Relaxed point defects in P2O3 (P21/m)

Each is one defect in a periodic cell, named by the atoms that it adds and removes. Nearby atoms may have rearranged, and its site needn't be the most stable one. Unless it was free, the lattice is the bulk crystal's, which may come from another functional.

One O vacancy (O35P24), loosely relaxed in r2SCAN+rVV10:
59
Lattice="-6.2175 7.6917 0.2087 2.0228 7.6917 -6.2859 -4.1947 -7.6917 -6.0771" pbc="T T T"
P -4.004 3.417 -11.455
O -2.479 0.673 -10.906
O -2.463 3.193 -10.893
O -4.856 0.684 -10.06
P -1.924 1.925 -9.991
O -4.839 3.204 -10.048
O -3.33 -1.94 -9.538
O -3.301 5.8 -9.545
P -7.895 5.73 -9.156
P -4.712 9.649 -9.129
P -4.711 1.938 -9.003
O -3.067 1.926 -8.804
P -4.44 5.803 -8.361
P -4.46 -1.978 -8.342
O -1.515 4.542 -8.296
O -1.516 7.067 -8.298
O -7.763 4.422 -8.159
O -7.747 6.946 -8.052
O -3.913 -3.281 -7.494
O -3.89 7.067 -7.455
O -3.885 -0.768 -7.385
O -3.888 4.548 -7.448
P -2.345 4.335 -6.891
P -2.347 7.273 -6.894
P -2.335 -0.601 -6.833
P -8.582 4.158 -6.757
P -8.582 -0.368 -6.729
O -2.1 -2.101 -6.214
O -2.115 5.805 -6.205
O -0.05 9.646 -6.073
O -8.323 -1.816 -6.004
O -6.288 9.565 -5.979
P 0.158 3.353 -5.516
P -6.016 3.132 -5.368
P 0.172 8.173 -5.391
P -6.018 0.72 -5.336
P -6.04 8.102 -5.279
O -4.461 3.165 -4.773
O -4.514 10.848 -4.752
O -4.463 0.7 -4.742
O -4.494 8.329 -4.731
O -0.651 0.627 -4.083
O -0.664 3.154 -4.106
O -6.875 0.709 -3.915
O -6.875 3.175 -3.948
P -3.917 1.945 -3.808
P -3.948 9.6 -3.838
O -5.316 5.778 -3.265
P -3.678 -1.888 -3.067
P -3.67 5.79 -3.07
P -0.521 1.9 -3.042
O -5.083 1.957 -2.648
O -5.087 9.603 -2.649
P -6.46 5.791 -2.087
O -3.524 4.557 -1.982
O -3.548 7.08 -2.046
O -5.928 7.079 -1.202
O -5.897 4.563 -1.142
P -4.355 4.384 -0.574

S in place of one P atom (O36P23S, charge +1), loosely relaxed in r2SCAN+rVV10:
60
Lattice="-6.2175 7.6917 0.2087 2.0228 7.6917 -6.2859 -4.1947 -7.6917 -6.0771" pbc="T T T"
P -4.233 3.404 -11.626
O -2.601 0.706 -10.949
O -2.611 3.16 -10.939
O -5.049 0.656 -10.247
O -5.064 3.184 -10.235
S -2.205 1.936 -10.044
O -3.33 -1.911 -9.537
O -3.326 5.749 -9.526
P -5.069 1.914 -9.201
P -7.895 5.8 -9.149
P -4.618 9.617 -9.056
O -3.285 1.924 -8.922
P -4.457 -1.92 -8.335
O -1.556 4.436 -8.315
P -4.44 5.798 -8.314
O -1.472 6.964 -8.333
O -7.734 4.551 -8.082
O -7.774 7.084 -8.115
O -3.886 -3.164 -7.42
O -3.919 -0.639 -7.447
O -3.905 4.528 -7.41
O -3.82 7.056 -7.431
P -2.37 -0.407 -6.902
P -2.356 4.269 -6.882
P -2.267 7.194 -6.925
P -8.546 -0.446 -6.68
P -8.548 4.344 -6.665
O -2.11 -1.867 -6.211
O -2.065 5.743 -6.216
O -0.16 9.623 -6.224
O -8.292 -1.92 -5.993
O -6.222 1.934 -5.931
O -6.182 9.623 -5.934
P -0.008 8.146 -5.558
P 0.252 3.396 -5.447
P -5.954 8.148 -5.261
P -6.001 0.46 -5.246
P -5.98 3.402 -5.236
O -4.451 0.649 -4.702
O -4.431 3.177 -4.695
O -4.395 8.358 -4.702
O -4.407 10.883 -4.683
O -0.555 0.649 -4.058
O -0.568 3.175 -4.04
O -6.817 0.674 -3.83
P -3.873 1.907 -3.808
O -6.798 3.187 -3.82
P -3.886 9.616 -3.791
O -5.273 5.756 -3.251
P -3.695 -1.994 -3.093
P -3.625 5.784 -3.068
P -0.433 1.905 -3.001
O -4.996 1.91 -2.597
O -4.991 9.604 -2.594
P -6.419 5.738 -2.076
O -3.473 4.517 -2.008
O -3.511 7.044 -2.002
O -5.842 4.477 -1.159
O -5.894 7.004 -1.157
P -4.304 4.32 -0.619

S in place of one P atom (O36P23S, charge -1), loosely relaxed in r2SCAN+rVV10:
60
Lattice="-6.2175 7.6917 0.2087 2.0228 7.6917 -6.2859 -4.1947 -7.6917 -6.0771" pbc="T T T"
P -4.074 3.288 -11.671
O -2.455 0.639 -11.001
O -4.926 3.108 -10.295
O -4.823 0.619 -10.168
P -1.954 1.947 -10.143
O -3.299 -1.823 -9.526
O -3.335 5.369 -9.322
P -1.759 5.594 -9.238
P -4.748 1.941 -9.136
P -7.857 5.857 -9.121
P -4.694 9.612 -9.133
O -3.089 1.992 -8.963
P -4.441 -1.801 -8.354
P -4.732 5.518 -8.283
O -1.235 4.356 -8.206
O -1.698 6.851 -8.172
O -7.733 7.136 -8.081
O -7.774 4.611 -8.049
O -4.897 4.176 -7.648
O -3.891 -0.533 -7.454
O -3.918 -3.047 -7.414
O -3.937 6.532 -7.085
P -2.348 -0.325 -6.897
S -2.026 4.091 -6.779
P -8.56 -0.456 -6.671
P -2.446 6.934 -6.703
P -8.589 4.433 -6.643
O -2.131 -1.781 -6.179
O -0.066 9.488 -6.248
O -8.325 -1.949 -6.038
O -6.281 2.025 -6.003
O -1.842 5.532 -6.011
O -6.068 9.706 -5.96
P 0.356 3.517 -5.511
P 0.192 8.057 -5.481
P -6.038 0.544 -5.354
P -6.047 3.488 -5.286
P -5.948 8.251 -5.24
O -4.547 -4.55 -4.835
O -4.494 0.726 -4.789
O -4.497 3.249 -4.729
O -4.436 8.391 -4.593
O -4.335 10.906 -4.625
O -0.624 0.816 -4.084
O -0.536 3.335 -4.122
O -6.85 0.694 -3.94
P -3.944 1.969 -3.857
O -6.859 3.203 -3.854
P -3.883 9.654 -3.687
O -5.309 5.864 -3.304
P -0.49 2.092 -3.05
P -3.663 5.863 -3.113
O -5.062 1.923 -2.658
O -5.079 9.712 -2.547
O -3.524 4.565 -2.101
P -6.458 5.822 -2.124
O -3.536 7.08 -2.004
O -5.895 4.532 -1.266
O -5.904 7.047 -1.165
P -4.358 4.298 -0.707

S in place of one P atom (O36P23S, atomic moments summing to 0.8 μB), loosely relaxed in r2SCAN+rVV10:
60
Lattice="-6.2175 7.6917 0.2087 2.0228 7.6917 -6.2859 -4.1947 -7.6917 -6.0771" pbc="T T T"
P -4.037 3.383 -11.573
O -2.503 0.647 -10.991
O -2.497 3.173 -10.992
O -4.89 0.654 -10.178
O -4.884 3.179 -10.176
P -1.977 1.91 -10.082
O -3.305 -1.906 -9.544
O -3.312 5.721 -9.541
P -7.871 5.786 -9.154
P -4.765 1.916 -9.123
S -4.998 9.608 -9.106
O -3.119 1.91 -8.903
P -4.448 -1.909 -8.362
O -1.546 4.444 -8.29
P -4.44 5.771 -8.346
O -1.479 6.957 -8.337
O -7.738 4.524 -8.097
O -7.741 7.045 -8.09
O -3.893 -3.171 -7.457
O -3.858 7.052 -7.49
O -3.894 -0.654 -7.445
O -3.907 4.521 -7.415
P -2.347 -0.443 -6.888
P -2.357 4.299 -6.863
P -2.304 7.25 -6.945
P -8.59 -0.468 -6.664
P -8.569 4.302 -6.693
O -2.113 -1.918 -6.215
O -2.107 5.777 -6.225
O -0.052 9.608 -6.188
O -8.341 -1.946 -6.016
O -6.195 9.634 -6.001
O -6.214 1.911 -5.852
P 0.227 3.417 -5.507
P 0.152 8.138 -5.498
P -5.983 8.159 -5.3
P -5.944 0.442 -5.184
P -5.948 3.381 -5.189
O -4.451 8.377 -4.718
O -4.457 10.896 -4.715
O -4.488 0.625 -4.578
O -4.496 3.202 -4.576
O -0.615 0.68 -4.124
O -0.619 3.199 -4.119
O -6.966 0.65 -3.777
O -6.979 3.177 -3.788
P -3.919 9.636 -3.795
P -3.775 1.916 -3.666
O -5.309 5.806 -3.277
P -3.68 -1.998 -3.082
P -0.516 1.938 -3.058
P -3.657 5.829 -3.077
O -5.081 9.634 -2.635
O -4.593 1.912 -2.397
P -6.451 5.754 -2.094
O -3.491 4.561 -2.048
O -3.556 7.076 -1.996
O -5.883 4.472 -1.229
O -5.935 7.005 -1.157
P -4.334 4.275 -0.667

S in place of one P atom (O36P23S, charge +1), loosely relaxed in HSE06:
60
Lattice="-6.2175 7.6917 0.2087 2.0228 7.6917 -6.2859 -4.1947 -7.6917 -6.0771" pbc="T T T"
P -3.969 3.382 -11.539
O -2.427 0.671 -10.974
O -2.433 3.175 -10.971
O -4.791 0.665 -10.143
P -1.901 1.923 -10.068
O -4.797 3.169 -10.143
O -3.27 -1.916 -9.497
O -3.316 5.777 -9.507
P -4.671 1.916 -9.097
P -7.849 5.787 -9.113
O -3.028 1.92 -8.892
P -4.408 -1.938 -8.326
O -1.521 4.544 -8.272
P -4.444 5.761 -8.32
O -1.556 7.058 -8.288
O -7.704 4.524 -8.069
O -7.723 7.031 -8.045
O -3.843 -3.196 -7.428
O -3.867 -0.691 -7.399
O -3.877 4.521 -7.411
O -3.903 7.031 -7.432
O -3.906 12.216 -7.438
P -2.325 -0.47 -6.854
P -2.328 4.33 -6.867
P -2.364 7.254 -6.873
P -8.541 -0.485 -6.693
P -8.531 4.304 -6.681
O -2.083 -1.94 -6.184
O -2.116 5.797 -6.195
O 0.007 9.611 -6.145
O -8.327 -1.941 -6.001
O -6.231 1.91 -5.999
O -6.209 9.627 -5.969
P 0.224 3.398 -5.474
P 0.231 8.147 -5.463
P -6.004 0.443 -5.352
P -6.008 3.382 -5.359
P -6.001 8.163 -5.268
O -4.538 0.672 -4.67
O -4.54 3.158 -4.677
O -4.47 8.366 -4.705
O -4.465 10.875 -4.703
O -0.617 0.69 -4.085
O -0.611 3.18 -4.084
O -6.94 0.694 -3.915
O -6.941 3.139 -3.919
P -4 1.918 -3.772
P -3.915 9.619 -3.804
O -5.338 5.759 -3.238
P -3.692 5.734 -3.062
P -3.695 -1.903 -3.041
S -6.812 1.918 -2.972
P -0.469 1.934 -3.024
O -5.283 1.92 -2.628
O -5.053 9.619 -2.623
O -3.585 4.472 -2.013
P -6.463 5.792 -2.047
O -3.531 6.983 -2.012
O -5.88 7.037 -1.152
P -4.392 4.288 -0.596

S in place of one P atom (O36P23S, atomic moments summing to 0.7 μB), loosely relaxed in HSE06:
60
Lattice="-6.2175 7.6917 0.2087 2.0228 7.6917 -6.2859 -4.1947 -7.6917 -6.0771" pbc="T T T"
P -4.04 3.381 -11.583
O -2.518 0.66 -10.998
O -2.512 3.163 -10.998
O -4.885 0.666 -10.196
O -4.879 3.167 -10.193
P -1.985 1.91 -10.092
O -3.287 -1.908 -9.524
O -3.298 5.724 -9.527
P -4.77 1.916 -9.141
P -7.866 5.783 -9.123
S -4.981 9.607 -9.134
O -3.132 1.911 -8.929
P -4.427 -1.911 -8.352
O -1.546 4.453 -8.275
P -4.425 5.764 -8.344
O -1.485 6.951 -8.319
O -7.735 4.529 -8.074
O -7.737 7.037 -8.071
O -3.882 -3.166 -7.451
O -3.858 7.034 -7.484
O -3.882 -0.662 -7.439
O -3.898 4.52 -7.419
P -2.348 -0.455 -6.882
P -2.36 4.309 -6.862
P -2.315 7.239 -6.941
P -8.589 -0.472 -6.654
P -8.569 4.314 -6.683
O -2.117 -1.918 -6.202
O -2.117 5.779 -6.218
O -0.052 9.609 -6.189
O -8.349 -1.945 -6.01
O -6.195 9.632 -6.006
O -6.218 1.913 -5.86
P 0.227 3.402 -5.51
P 0.15 8.144 -5.509
P -5.983 8.17 -5.304
P -5.938 0.454 -5.198
P -5.941 3.372 -5.198
O -4.462 8.382 -4.722
O -4.468 10.887 -4.717
O -4.49 0.642 -4.595
O -4.497 3.188 -4.59
O -0.617 0.684 -4.139
O -0.622 3.189 -4.134
O -6.943 0.677 -3.795
O -6.955 3.149 -3.802
P -3.94 9.634 -3.802
P -3.794 1.916 -3.665
O -5.292 5.805 -3.256
P -3.678 -1.997 -3.058
P -0.519 1.935 -3.083
P -3.651 5.831 -3.053
O -5.097 9.631 -2.65
O -4.65 1.912 -2.415
P -6.437 5.762 -2.089
O -3.496 4.573 -2.026
O -3.556 7.069 -1.975
O -5.876 4.493 -1.22
O -5.919 7.004 -1.158
P -4.342 4.285 -0.658

S in place of one P atom (O36P23S, charge -1), loosely relaxed in HSE06:
60
Lattice="-6.2175 7.6917 0.2087 2.0228 7.6917 -6.2859 -4.1947 -7.6917 -6.0771" pbc="T T T"
P -4.043 3.386 -11.596
O -2.532 0.66 -10.997
O -2.525 3.171 -11
O -4.906 0.674 -10.214
O -4.899 3.171 -10.214
P -1.987 1.916 -10.09
O -3.289 -1.895 -9.541
O -3.291 5.692 -9.526
P -4.793 1.923 -9.152
P -7.865 5.788 -9.144
S -4.935 9.583 -9.113
O -3.163 1.918 -8.939
P -4.43 -1.892 -8.368
O -1.572 4.416 -8.261
P -4.414 5.795 -8.348
O -1.434 6.887 -8.339
O -7.748 4.53 -8.098
O -7.737 7.029 -8.081
O -3.89 -3.15 -7.475
O -3.873 -0.652 -7.454
O -3.807 7.069 -7.524
O -3.91 4.558 -7.398
P -2.261 7.262 -6.987
P -2.342 -0.457 -6.89
P -2.38 4.318 -6.839
P -8.62 -0.47 -6.656
P -8.576 4.3 -6.701
O -2.122 -1.926 -6.223
O -2.104 5.796 -6.233
O -0.045 9.615 -6.194
O -8.35 -1.947 -6.037
O -6.193 9.638 -6.025
O -6.161 1.902 -5.816
P 0.223 3.411 -5.542
P 0.146 8.151 -5.52
P -5.983 8.171 -5.341
P -5.989 0.445 -5.096
P -6.011 3.357 -5.09
O -4.473 8.393 -4.734
O -4.482 10.889 -4.725
O -4.584 0.629 -4.373
O -4.612 3.189 -4.357
O -0.633 0.676 -4.188
O -0.64 3.202 -4.178
O -7.093 0.629 -3.865
O -7.121 3.148 -3.867
P -3.974 9.639 -3.789
P -3.678 1.915 -3.639
O -5.288 5.824 -3.276
P -3.671 -2.052 -3.07
P -0.593 1.935 -3.139
P -3.651 5.881 -3.074
O -5.159 9.632 -2.674
O -4.042 1.904 -2.192
O -3.446 4.638 -2.052
P -6.429 5.716 -2.113
O -3.591 7.113 -1.987
O -5.828 4.45 -1.271
O -5.95 6.96 -1.165
P -4.291 4.277 -0.705

F in place of one O atom (FO35P24, charge +1), loosely relaxed in HSE06:
60
Lattice="-6.2175 7.6917 0.2087 2.0228 7.6917 -6.2859 -4.1947 -7.6917 -6.0771" pbc="T T T"
P -4.228 3.378 -11.472
O -2.781 0.657 -10.791
O -2.766 3.154 -10.784
O -5.226 0.675 -10.127
P -2.011 1.901 -10.084
O -5.208 3.175 -10.128
O -3.291 -1.936 -9.459
O -3.335 5.731 -9.532
P -5.763 1.929 -9.294
P -7.863 5.78 -9.108
F -2.838 1.894 -8.71
O -1.529 4.498 -8.304
P -4.452 5.727 -8.34
O -1.547 6.999 -8.325
P -4.392 -1.958 -8.248
O -7.691 4.498 -8.087
O -7.714 7.013 -8.041
O -3.905 6.995 -7.454
O -3.808 -3.225 -7.382
O -3.877 4.481 -7.44
O -3.828 -0.712 -7.348
P -2.342 4.297 -6.898
P -2.365 7.215 -6.932
P -2.29 -0.502 -6.828
P -8.543 -0.416 -6.713
P -8.473 4.265 -6.66
O -2.018 -1.971 -6.179
O -2.121 5.765 -6.229
O -0.238 9.613 -6.084
O -8.354 -1.879 -6.025
O -6.149 1.91 -5.951
O -6.189 9.641 -5.99
P 0.222 3.42 -5.534
P -0.055 8.151 -5.397
P -5.93 3.379 -5.272
P -5.968 8.165 -5.346
P -5.959 0.448 -5.249
O -4.356 8.392 -4.838
O -4.379 10.904 -4.818
O -4.435 0.649 -4.661
O -4.409 3.158 -4.68
O -0.468 0.684 -4.106
O -0.491 3.181 -4.088
P -3.905 9.645 -3.993
O -6.811 0.684 -3.872
O -6.785 3.184 -3.89
P -3.892 1.905 -3.76
O -5.229 5.814 -3.3
P -3.715 -1.954 -3.083
P -0.339 1.926 -3.055
P -3.597 5.786 -3.061
P -6.683 1.94 -2.83
O -4.856 9.63 -2.732
O -5.049 1.926 -2.6
P -6.407 5.833 -2.162
O -3.516 4.542 -1.997
O -3.481 7.056 -2.015
O -5.904 4.58 -1.229
O -5.868 7.087 -1.243
P -4.392 4.354 -0.635

F in place of one O atom (FO35P24, atomic moments summing to 0.5 μB), loosely relaxed in HSE06:
60
Lattice="-6.2175 7.6917 0.2087 2.0228 7.6917 -6.2859 -4.1947 -7.6917 -6.0771" pbc="T T T"
P -4.078 3.375 -11.419
O -2.518 0.663 -10.933
O -2.519 3.167 -10.915
P -1.658 1.912 -10.368
O -4.894 0.642 -10.049
O -4.898 3.176 -10.036
O -3.307 -1.979 -9.523
O -3.289 5.796 -9.543
P -7.884 5.702 -9.13
P -4.696 9.637 -9.12
P -5.113 1.903 -9.009
F -2.192 1.902 -8.864
P -4.449 5.771 -8.389
P -4.438 -1.982 -8.343
O -1.517 4.582 -8.269
O -1.563 7.072 -8.257
O -7.753 4.439 -8.088
O -7.738 6.934 -8.066
O -3.895 4.524 -7.482
O -3.936 7.024 -7.467
O -3.891 -3.241 -7.446
O -3.882 -0.738 -7.435
P -2.348 -0.535 -6.883
P -2.371 4.333 -6.897
P -2.418 7.258 -6.873
P -8.564 -0.418 -6.696
P -8.574 4.235 -6.688
O -2.124 -2.003 -6.202
O -2.185 5.794 -6.196
O -8.363 -1.871 -5.988
O -6.389 9.606 -6.004
O -0.115 9.615 -6.041
O -6.176 1.936 -5.945
P 0.07 3.378 -5.537
P 0.116 8.153 -5.361
P -5.96 0.474 -5.254
P -5.966 3.402 -5.264
P -6.134 8.144 -5.331
O -4.584 8.358 -4.827
O -4.594 10.868 -4.827
O -4.441 0.694 -4.665
O -4.446 3.194 -4.671
O -0.692 0.662 -4.113
O -0.701 3.162 -4.111
P -4.011 9.616 -3.953
O -6.81 0.684 -3.876
O -6.816 3.199 -3.884
P -3.921 1.947 -3.744
O -5.302 5.797 -3.25
P -0.523 1.911 -3.062
P -3.676 -1.866 -3.035
P -3.667 5.775 -3.037
O -5.094 9.609 -2.728
O -5.088 1.95 -2.595
P -6.452 5.825 -2.086
O -3.564 4.535 -1.967
O -3.527 7.041 -2.001
O -5.935 4.578 -1.161
O -5.899 7.08 -1.188
P -4.413 4.353 -0.581

F in place of one O atom (FO35P24, charge -1), relaxed in HSE06:
60
Lattice="-6.2175 7.6917 0.2087 2.0228 7.6917 -6.2859 -4.1947 -7.6917 -6.0771" pbc="T T T"
P -4.04 3.417 -11.755
O -2.527 0.728 -10.964
O -4.861 3.298 -10.348
O -4.839 0.758 -10.179
P -2.243 2.058 -10.017
O -3.281 5.8 -9.523
O -3.312 -1.818 -9.424
P -4.474 2.095 -9.273
P -7.882 5.875 -9.045
P -4.423 5.785 -8.351
O -1.505 4.566 -8.269
O -1.526 7.068 -8.275
P -4.404 -1.937 -8.205
O -7.714 4.536 -8.143
O -7.734 7.06 -7.949
O -3.842 -3.265 -7.464
F -2.702 1.266 -7.365
O -3.853 4.541 -7.447
O -3.888 7.046 -7.448
O -3.894 -0.749 -7.235
P -2.323 4.353 -6.866
P -2.362 7.282 -6.885
P -2.355 -0.299 -6.767
P -8.599 -0.51 -6.66
P -8.486 4.247 -6.69
O -0.054 9.593 -6.255
O -2.122 5.825 -6.193
O -2.06 -2.113 -6.15
O -8.401 -1.999 -6.026
O -6.243 1.805 -6.021
O -6.23 9.595 -5.947
P 0.201 3.373 -5.495
P 0.165 8.164 -5.489
P -6.043 3.305 -5.405
P -6.047 0.381 -5.262
P -6.013 8.128 -5.25
O -4.563 -4.432 -4.833
O -4.518 3.111 -4.78
O -4.535 0.61 -4.666
O -4.464 8.385 -4.68
O -4.488 10.887 -4.721
O -0.606 0.678 -4.051
O -0.629 3.178 -4.101
O -6.888 3.157 -4.004
O -6.907 0.663 -3.892
P -3.992 1.901 -3.822
P -3.927 9.65 -3.794
O -5.314 5.809 -3.287
P -3.676 5.793 -3.067
P -3.664 -1.879 -3.048
P -0.483 1.947 -3.026
P -6.789 1.958 -2.898
O -5.154 1.95 -2.663
O -5.069 9.649 -2.623
O -3.589 4.503 -2.063
P -6.472 5.79 -2.135
O -3.561 7.006 -1.974
O -5.955 4.506 -1.257
O -5.929 7.006 -1.178
P -4.431 4.254 -0.682

Si in place of one P atom (O36P23Si, atomic moments summing to 0.6 μB), relaxed in HSE06:
60
Lattice="-6.2175 7.6917 0.2087 2.0228 7.6917 -6.2859 -4.1947 -7.6917 -6.0771" pbc="T T T"
P -3.76 3.435 -11.46
O -2.194 0.655 -11.001
O -4.525 0.691 -10.078
Si -1.706 1.951 -10.078
O -4.543 3.184 -10.041
O -3.196 -1.899 -9.582
O -3.286 5.78 -9.428
P -5.31 9.602 -9.385
P -7.779 5.774 -9.15
P -4.389 1.923 -9.002
O -2.759 1.928 -8.794
P -4.365 -1.904 -8.437
O -1.444 4.572 -8.252
P -4.393 5.714 -8.228
O -1.543 7.078 -8.206
O -7.688 4.5 -8.126
O -7.658 7.004 -8.066
O -3.847 -3.18 -7.543
O -3.82 -0.683 -7.485
O -3.781 4.469 -7.356
O -3.944 12.27 -7.41
O -3.874 6.964 -7.309
P -2.299 -0.499 -6.891
P -8.53 -0.438 -6.785
P -8.546 4.27 -6.756
P -2.229 4.308 -6.839
P -2.338 7.232 -6.784
O -2.101 -1.978 -6.237
O -8.332 -1.881 -6.051
O -2.028 5.766 -6.138
O 0.219 9.664 -6.08
O -6.298 1.906 -6.029
O -6.2 9.604 -5.989
P 0.244 3.378 -5.511
P 0.451 8.183 -5.428
P -6.159 0.438 -5.336
P -6.153 3.373 -5.338
P -6.009 8.145 -5.281
O -4.232 -4.418 -4.672
O -4.483 8.339 -4.705
O -4.45 10.844 -4.728
O -4.756 0.656 -4.527
O -4.75 3.147 -4.53
O -7.226 0.634 -4.085
O -0.634 0.693 -4.107
O -7.214 3.188 -4.082
O -0.599 3.184 -4.123
P -3.917 9.593 -3.812
P -4.391 1.902 -3.52
O -5.404 5.742 -3.262
P -0.488 1.944 -3.056
P -3.76 5.687 -3.121
P -3.668 -1.85 -2.994
O -5.735 1.903 -2.584
O -5.069 9.616 -2.645
P -6.501 5.814 -2.052
O -3.556 6.966 -2.115
O -3.637 4.473 -2.025
O -5.889 7.079 -1.212
P -4.427 4.333 -0.597

Si in place of one P atom (O36P23Si, charge -1), loosely relaxed in HSE06:
60
Lattice="-6.2175 7.6917 0.2087 2.0228 7.6917 -6.2859 -4.1947 -7.6917 -6.0771" pbc="T T T"
P -3.784 3.429 -11.5
O -2.243 0.634 -11.039
O -4.572 0.695 -10.103
Si -1.719 1.935 -10.141
O -4.57 3.189 -10.079
O -3.191 -1.901 -9.574
O -3.267 5.76 -9.487
P -5.657 9.612 -9.264
P -7.774 5.767 -9.138
P -4.402 1.933 -9.033
O -2.779 1.926 -8.851
P -4.367 -1.891 -8.432
O -1.459 4.564 -8.258
P -4.387 5.766 -8.3
O -1.492 7.061 -8.296
O -7.691 4.507 -8.095
O -7.658 7.009 -8.067
O -3.854 -3.153 -7.528
O -3.819 -0.662 -7.496
O -3.806 4.541 -7.379
O -3.861 7.04 -7.432
P -2.305 -0.477 -6.891
P -2.329 7.332 -6.918
P -2.263 4.39 -6.836
P -8.585 -0.554 -6.709
P -8.552 4.282 -6.719
O -2.109 -1.949 -6.228
O -2.053 5.866 -6.202
O -8.382 -2.039 -6.088
O 0.185 9.656 -6.112
O -6.233 9.643 -5.965
O -6.413 1.857 -5.876
P 0.226 3.409 -5.488
P 0.404 8.177 -5.455
P -6.028 8.175 -5.287
P -6.187 3.327 -5.203
P -6.181 0.416 -5.138
O -4.259 -4.432 -4.724
O -4.505 8.366 -4.702
O -4.472 10.863 -4.695
O -4.741 3.162 -4.561
O -4.733 0.631 -4.505
O -0.662 0.698 -4.118
O -0.628 3.209 -4.108
O -7.207 0.619 -3.856
O -7.207 3.182 -3.911
P -3.958 9.604 -3.775
P -4.064 1.917 -3.573
O -5.371 5.781 -3.309
P -0.554 1.947 -3.063
P -3.731 5.753 -3.135
P -3.649 -1.883 -3.043
O -5.126 9.617 -2.633
O -4.918 1.939 -2.336
O -3.58 4.494 -2.115
P -6.497 5.741 -2.124
O -3.581 6.978 -2.051
O -5.956 4.464 -1.271
O -5.936 6.966 -1.197
P -4.425 4.186 -0.745

Si in place of one P atom (O36P23Si, charge +1), loosely relaxed in HSE06:
60
Lattice="-6.2175 7.6917 0.2087 2.0228 7.6917 -6.2859 -4.1947 -7.6917 -6.0771" pbc="T T T"
O -3.983 2.03 -12.154
P -3.81 3.478 -11.419
O -2.275 0.678 -10.928
O -2.277 3.283 -10.826
O -4.643 0.697 -10.137
O -4.653 3.195 -10.04
Si -1.96 1.944 -9.95
O -3.177 -1.876 -9.675
P -5.875 9.609 -9.728
O -3.168 5.673 -9.401
P -7.759 5.877 -9.316
P -4.616 1.905 -9.034
O -2.968 1.902 -8.685
O -4.789 9.581 -8.622
P -4.304 -1.971 -8.489
O -7.561 4.587 -8.326
O -1.372 4.438 -8.207
P -4.264 5.731 -8.192
O -1.347 6.958 -8.249
O -7.652 7.098 -8.2
O -3.691 -3.243 -7.643
O -3.783 -0.751 -7.521
O -3.67 7.006 -7.354
O -3.71 4.507 -7.255
P -2.252 -0.499 -6.978
P -8.302 -0.374 -6.958
P -8.36 4.279 -6.947
P -2.153 4.289 -6.762
P -2.123 7.209 -6.832
O -1.947 -1.988 -6.389
O -8.099 -1.765 -6.133
O -1.874 5.763 -6.131
O -6.161 9.595 -6.035
O -6.096 1.926 -5.861
P 0.312 3.365 -5.557
P 0.389 8.221 -5.462
P -5.916 8.135 -5.346
P -6.194 0.447 -5.2
P -6.158 3.387 -5.159
O -4.373 8.341 -4.824
O -4.362 10.841 -4.832
O -7.626 0.661 -4.317
O -7.595 3.192 -4.283
O -0.497 0.663 -4.144
O -0.479 3.159 -4.141
O -5.202 0.653 -3.903
O -5.166 3.096 -3.881
P -3.794 9.591 -3.941
O -5.283 5.738 -3.285
P -3.64 5.616 -3.199
P -0.326 1.91 -3.093
P -3.549 -1.995 -2.986
P -5.146 1.863 -2.833
O -4.898 9.598 -2.73
O -3.371 6.954 -2.28
O -3.481 4.475 -2.036
P -6.339 5.859 -2.045
O -5.685 7.152 -1.274
O -5.781 4.651 -1.091
P -4.231 4.423 -0.584

Cl in place of one O atom (ClO35P24, charge +1), loosely relaxed in HSE06:
60
Lattice="-6.2175 7.6917 0.2087 2.0228 7.6917 -6.2859 -4.1947 -7.6917 -6.0771" pbc="T T T"
P -4.243 3.453 -11.46
O -2.77 0.713 -10.852
O -2.773 3.214 -10.769
O -5.23 0.702 -10.221
P -1.997 1.943 -10.134
O -5.241 3.2 -10.149
O -3.255 -2.013 -9.464
O -3.321 5.808 -9.502
P -5.75 1.923 -9.328
P -7.828 5.702 -9.101
O -1.53 7.126 -8.351
P -4.366 -2.105 -8.265
Cl -2.964 1.88 -8.287
P -4.437 5.856 -8.31
O -1.512 4.638 -8.231
O -7.652 4.375 -8.135
O -7.696 6.872 -7.975
O -3.882 7.158 -7.477
O -3.774 -3.405 -7.449
O -3.864 4.665 -7.35
O -3.823 -0.915 -7.29
P -2.342 7.392 -6.966
P -2.286 -0.698 -6.763
P -8.522 -0.409 -6.761
P -2.324 4.483 -6.817
P -8.441 4.081 -6.723
O -2.005 -2.188 -6.174
O -2.095 5.974 -6.205
O -0.212 9.708 -6.117
O -8.351 -1.86 -6.047
O -6.121 1.869 -5.995
O -6.204 9.616 -6.009
P 0.218 3.393 -5.545
P -0.047 8.225 -5.477
P -5.966 8.138 -5.369
P -5.944 0.425 -5.259
P -5.916 3.35 -5.339
O -4.358 8.369 -4.862
O -4.386 10.876 -4.838
O -4.422 0.642 -4.669
O -4.399 3.148 -4.735
O -0.472 0.649 -4.132
O -0.498 3.142 -4.102
O -6.779 3.187 -3.959
P -3.903 9.62 -4.013
O -6.807 0.692 -3.894
P -3.885 1.915 -3.789
O -5.214 5.791 -3.328
P -3.7 -1.867 -3.062
P -0.341 1.884 -3.073
P -3.583 5.755 -3.083
P -6.682 1.966 -2.874
O -4.859 9.59 -2.753
O -5.05 1.959 -2.638
P -6.392 5.834 -2.192
O -3.455 7.037 -2.055
O -3.512 4.526 -2.003
O -5.847 7.096 -1.289
O -5.903 4.589 -1.241
P -4.393 4.368 -0.642
